Relaxed structures: P-3m1 MgBe2N2(10-11) on P63mc GaN(10-10)

4 cells of MgBe2N2(10-11) on 4 of GaN(10-10), with [1-210] along [1-21-3]; the film is strained by +4.3% and −4.9% in the plane and +0.4% along its normal. The learned potential PET-MAD placed the film on the substrate, for up to three pairs of terminations. DFT then relaxed up to 6 Å on each side of the interface, with the rest of the substrate held and the rest of the film rigid, and the same atoms of each slab alone.

The interface (56 Be, 56 Ga, 28 Mg and 112 N atoms), relaxed in r2SCAN+rVV10:
252
Lattice="3.1824 5.1828 0 -9.5471 5.1828 0 0 0 48" pbc="T T F"
N -3.182 3.224 7.106
N 0 3.224 7.106
N -6.364 8.407 7.106
N -3.182 8.407 7.106
Ga -6.366 5.015 7.37
Ga -3.184 5.015 7.37
Ga -0.001 5.015 7.37
Ga -6.366 10.198 7.37
Ga -4.772 2.605 7.91
Ga -1.59 2.605 7.91
Ga 1.593 2.605 7.91
Ga -4.772 7.788 7.91
N -7.957 5.841 7.984
N -4.774 5.841 7.984
N -1.592 5.841 7.984
N 1.591 5.841 7.984
N -4.773 3.223 9.831
N -1.59 3.223 9.831
N 1.592 3.223 9.831
N -4.773 8.406 9.831
Ga -7.957 5.163 9.885
Ga -4.774 5.163 9.885
Ga -1.592 5.163 9.885
Ga 1.59 5.163 9.885
N -0.002 0.646 10.748
Ga -3.181 2.606 10.739
Ga 0.001 2.606 10.739
N -6.367 5.829 10.748
N -3.184 5.829 10.748
N -0.002 5.829 10.748
Ga -6.364 7.788 10.739
Ga -3.181 7.788 10.739
Ga 0 0 12.587
N -3.182 3.23 12.587
N 0 3.23 12.587
Ga -6.365 5.183 12.587
Ga -3.182 5.183 12.587
Ga 0 5.183 12.587
N -6.365 8.413 12.587
N -3.182 8.413 12.587
Ga -4.774 2.591 13.506
Ga -1.591 2.591 13.506
Ga 1.591 2.591 13.506
N -7.956 5.822 13.506
N -4.774 5.822 13.506
N -1.591 5.822 13.506
N 1.591 5.822 13.506
Ga -4.774 7.774 13.506
N -4.774 3.23 15.343
N -1.591 3.23 15.343
N 1.591 3.23 15.343
Ga -7.956 5.183 15.343
Ga -4.774 5.183 15.343
Ga -1.591 5.183 15.343
Ga 1.591 5.183 15.343
N -4.774 8.413 15.343
N 0 0.639 16.262
Ga -3.182 2.591 16.262
Ga 0 2.591 16.262
N -6.365 5.822 16.262
N -3.182 5.822 16.262
N 0 5.822 16.262
Ga -6.365 7.774 16.262
Ga -3.182 7.774 16.262
Ga 0 0 18.099
N -3.182 3.23 18.099
N 0 3.23 18.099
Ga -6.365 5.183 18.099
Ga -3.182 5.183 18.099
Ga 0 5.183 18.099
N -6.365 8.413 18.099
N -3.182 8.413 18.099
Ga -4.774 2.591 19.018
Ga -1.591 2.591 19.018
Ga 1.591 2.591 19.018
N -7.956 5.822 19.018
N -4.774 5.822 19.018
N -1.591 5.822 19.018
N 1.591 5.822 19.018
Ga -4.774 7.774 19.018
Ga -7.953 5.18 20.837
Ga -4.79 5.171 20.847
Ga -1.591 5.186 20.849
Ga 1.607 5.196 20.846
N -4.788 3.216 20.884
N -1.599 3.236 20.872
N 1.61 3.244 20.854
N -4.774 8.404 20.867
N 0.017 0.663 21.721
N -6.373 5.81 21.744
N -3.195 5.781 21.747
N 0.009 5.841 21.714
Ga -3.188 2.584 21.792
Ga 0.016 2.608 21.752
Ga -3.198 7.724 21.78
Ga -6.367 7.765 21.783
N 0.054 3.352 23.565
Ga -6.45 5.111 23.582
Ga -3.219 5.1 23.585
Ga -9.457 5.288 23.581
Ga 0.037 5.298 23.567
N -3.231 3.158 23.731
N -3.26 8.328 23.677
N -6.316 8.497 23.651
N -4.837 5.646 24.393
N -1.615 5.711 24.412
N -7.913 5.97 24.426
N 1.671 5.974 24.36
Ga -4.855 7.523 24.44
Ga -1.49 2.745 24.499
Ga 1.603 2.695 24.469
Ga -1.696 7.585 24.535
Be -1.365 0.752 25.936
Be -5.022 5.415 26.039
Be 0.318 4.113 26.44
N -1.147 3.26 26.521
Mg -1.758 5.329 26.452
Mg -7.533 6.238 26.465
Be -3.502 8.191 26.481
N 1.583 3.096 26.554
N -4.913 7.269 26.575
N -6.527 4.575 26.737
N 0.447 5.691 26.846
N -2.106 7.414 26.812
Mg -5.893 9.051 26.758
Mg -3.177 2.665 26.869
N -0.05 0.627 27.001
N -3.789 4.733 27.007
Be 0.048 2.261 27.245
Be -5.189 3.898 27.491
Be -3.766 6.317 27.462
Be 1.786 5.297 27.735
Be -1.383 3.408 28.424
Be -6.896 4.703 28.389
Be -5.386 7.285 28.441
Be 0.082 5.914 28.492
N -2.881 2.444 28.977
N -1.309 5.038 29.005
N -6.849 6.351 28.965
N -5.298 8.929 28.958
Mg -3.423 4.507 29.102
Mg -8.98 5.763 29.096
Mg -1.88 7.096 29.073
Mg -7.497 8.306 29.074
N -0.088 2.598 29.158
N -5.62 3.922 29.245
N -4.035 6.539 29.182
N 1.484 5.159 29.302
Be -3.952 8.199 29.743
Be -1.57 1.698 29.759
Be 0.007 4.266 29.786
Be -5.545 5.58 29.762
Be -3.174 2.6 30.712
Be -1.583 5.191 30.712
Be -7.152 6.487 30.712
Be -5.561 9.078 30.712
N -3.071 4.274 31.251
N -8.64 5.569 31.251
N -1.48 6.865 31.251
N -7.049 8.161 31.251
Mg 0.321 2.404 31.377
Mg -5.248 3.699 31.377
Mg 1.912 4.995 31.377
Mg -3.657 6.291 31.377
N -1.855 1.831 31.503
N -0.264 4.422 31.503
N -5.833 5.718 31.503
N -4.242 8.309 31.503
Be -1.75 3.507 32.041
Be -7.319 4.803 32.041
Be -0.158 6.099 32.041
Be -5.728 7.394 32.041
Be -3.344 4.419 32.993
Be -8.913 5.715 32.993
Be -1.752 7.011 32.993
Be -7.322 8.306 32.993
N 0.738 2.206 33.531
N -4.831 3.502 33.531
N 2.329 4.797 33.531
N -3.24 6.093 33.531
Mg -1.439 1.632 33.658
Mg 0.152 4.223 33.658
Mg -5.417 5.519 33.658
Mg -3.826 8.11 33.658
N -2.024 3.65 33.783
N -7.593 4.946 33.783
N -0.433 6.242 33.783
N -6.002 7.537 33.783
Be -3.51 2.735 34.321
Be -1.919 5.327 34.321
Be -7.488 6.622 34.321
Be -5.897 9.214 34.321
Be 0.465 2.352 35.274
Be -5.104 3.647 35.274
Be 2.056 4.943 35.274
Be -3.513 6.239 35.274
N -1.023 1.434 35.812
N 0.568 4.026 35.812
N -5.001 5.321 35.812
N -3.41 7.913 35.812
Mg -1.609 3.452 35.938
Mg -7.178 4.747 35.938
Mg -0.018 6.043 35.938
Mg -5.587 7.338 35.938
N -3.785 2.878 36.064
N -2.194 5.47 36.064
N -7.763 6.765 36.064
N -6.172 9.357 36.064
Be 0.298 0.668 36.602
Be 1.889 3.259 36.602
Be -3.68 4.555 36.602
Be -2.088 7.146 36.602
Be -1.31 1.57 37.539
Be 0.281 4.161 37.539
Be -5.288 5.457 37.539
Be -3.697 8.048 37.539
N -1.203 3.244 38.055
N -6.772 4.539 38.055
N 0.388 5.835 38.055
N -5.181 7.131 38.055
Mg -3.387 2.679 38.203
Mg -1.796 5.271 38.203
Mg -7.365 6.566 38.203
Mg -5.774 9.158 38.203
N 0.004 0.813 38.337
N 1.595 3.405 38.337
N -3.974 4.7 38.337
N -2.383 7.292 38.337
Be 0.109 2.479 38.868
Be -5.461 3.775 38.868
Be 1.7 5.071 38.868
Be -3.87 6.366 38.868
Be -1.527 3.4 39.782
Be -7.096 4.696 39.782
Be 0.064 5.992 39.782
Be -5.505 7.287 39.782
N -2.959 2.468 40.306
N -1.368 5.06 40.306
N -6.937 6.355 40.306
N -5.346 8.947 40.306
Mg -3.523 4.471 40.549
Mg -9.092 5.767 40.549
Mg -1.931 7.063 40.549
Mg -7.501 8.358 40.549
N -0.201 2.617 40.633
N -5.77 3.913 40.633
N 1.39 5.208 40.633
N -4.179 6.504 40.633
Be -1.662 1.702 40.926
Be -0.07 4.293 40.926
Be -5.639 5.589 40.926
Be -4.048 8.18 40.926

The strained slab of P-3m1 MgBe2N2(10-11) alone (56 Be, 28 Mg and 56 N atoms), relaxed in r2SCAN+rVV10:
140
Lattice="3.1824 5.1828 0 -9.5471 5.1828 0 0 0 28" pbc="T T F"
Be -1.204 1.559 6.722
Be 0.387 4.15 6.722
Be -5.182 5.445 6.722
Be -3.591 8.037 6.722
N -1.078 3.235 7.002
N -6.647 4.531 7.002
N 0.513 5.827 7.002
N -5.056 7.122 7.002
Mg -3.327 2.673 7.098
Mg -1.736 5.264 7.098
Mg -7.304 6.56 7.098
Mg -5.713 9.151 7.098
N 0.095 0.79 7.33
N 1.687 3.381 7.33
N -3.883 4.677 7.33
N -2.292 7.268 7.33
Be 0.251 2.452 7.858
Be -5.319 3.748 7.859
Be 1.842 5.043 7.858
Be -3.728 6.339 7.858
Be -1.392 3.374 8.784
Be -6.962 4.67 8.785
Be 0.199 5.966 8.784
Be -5.37 7.261 8.784
N -2.876 2.451 9.307
N -1.285 5.043 9.307
N -6.854 6.338 9.307
N -5.263 8.93 9.307
Mg -3.461 4.47 9.449
Mg -9.03 5.766 9.449
Mg -1.87 7.061 9.449
Mg -7.439 8.357 9.449
N -0.077 2.608 9.581
N -5.647 3.904 9.581
N 1.514 5.2 9.581
N -4.055 6.495 9.581
Be -1.562 1.692 10.11
Be 0.029 4.283 10.11
Be -5.54 5.579 10.11
Be -3.949 8.17 10.11
Be -3.169 2.596 11.055
Be -1.578 5.188 11.055
Be -7.147 6.483 11.055
Be -5.556 9.075 11.055
N -3.066 4.27 11.593
N -8.635 5.566 11.593
N -1.475 6.862 11.593
N -7.044 8.157 11.593
Mg 0.326 2.4 11.72
Mg -5.243 3.696 11.72
Mg 1.917 4.992 11.72
Mg -3.652 6.287 11.72
N -1.85 1.827 11.845
N -0.259 4.419 11.845
N -5.828 5.714 11.845
N -4.237 8.306 11.845
Be -1.745 3.504 12.383
Be -7.314 4.8 12.383
Be -0.154 6.095 12.383
Be -5.723 7.391 12.383
Be -3.339 4.416 13.336
Be -8.908 5.712 13.336
Be -1.748 7.007 13.336
Be -7.317 8.303 13.336
N 0.743 2.203 13.874
N -4.827 3.498 13.874
N 2.334 4.794 13.874
N -3.235 6.09 13.874
Mg -1.435 1.629 14
Mg 0.157 4.22 14
Mg -5.413 5.516 14
Mg -3.821 8.107 14
N -2.019 3.647 14.126
N -7.588 4.943 14.126
N -0.428 6.238 14.126
N -5.997 7.534 14.126
Be -3.505 2.732 14.664
Be -1.914 5.323 14.664
Be -7.483 6.619 14.664
Be -5.892 9.21 14.664
Be 0.47 2.348 15.616
Be -5.099 3.644 15.616
Be 2.061 4.94 15.616
Be -3.508 6.236 15.616
N -1.018 1.431 16.154
N 0.573 4.022 16.154
N -4.996 5.318 16.154
N -3.405 7.909 16.154
Mg -1.604 3.448 16.281
Mg -7.173 4.744 16.281
Mg -0.013 6.04 16.281
Mg -5.582 7.335 16.281
N -3.78 2.875 16.406
N -2.189 5.466 16.406
N -7.758 6.762 16.406
N -6.167 9.353 16.406
Be 0.303 0.664 16.944
Be 1.894 3.256 16.944
Be -3.675 4.551 16.944
Be -2.084 7.143 16.944
Be -1.305 1.567 17.881
Be 0.286 4.158 17.881
Be -5.283 5.454 17.881
Be -3.692 8.045 17.881
N -1.198 3.24 18.397
N -6.767 4.536 18.397
N 0.393 5.832 18.397
N -5.176 7.127 18.397
Mg -3.382 2.676 18.546
Mg -1.791 5.268 18.546
Mg -7.36 6.563 18.546
Mg -5.769 9.155 18.546
N 0.008 0.81 18.679
N 1.6 3.401 18.679
N -3.97 4.697 18.679
N -2.378 7.288 18.679
Be 0.113 2.476 19.211
Be -5.456 3.772 19.211
Be 1.704 5.067 19.211
Be -3.865 6.363 19.211
Be -1.522 3.397 20.124
Be -7.091 4.693 20.124
Be 0.069 5.988 20.124
Be -5.5 7.284 20.124
N -2.954 2.465 20.648
N -1.363 5.056 20.648
N -6.932 6.352 20.648
N -5.341 8.944 20.648
Mg -3.518 4.468 20.891
Mg -9.087 5.764 20.891
Mg -1.927 7.059 20.891
Mg -7.496 8.355 20.891
N -0.197 2.614 20.975
N -5.766 3.909 20.975
N 1.395 5.205 20.975
N -4.174 6.501 20.975
Be -1.657 1.698 21.268
Be -0.066 4.29 21.268
Be -5.635 5.585 21.268
Be -4.043 8.177 21.268
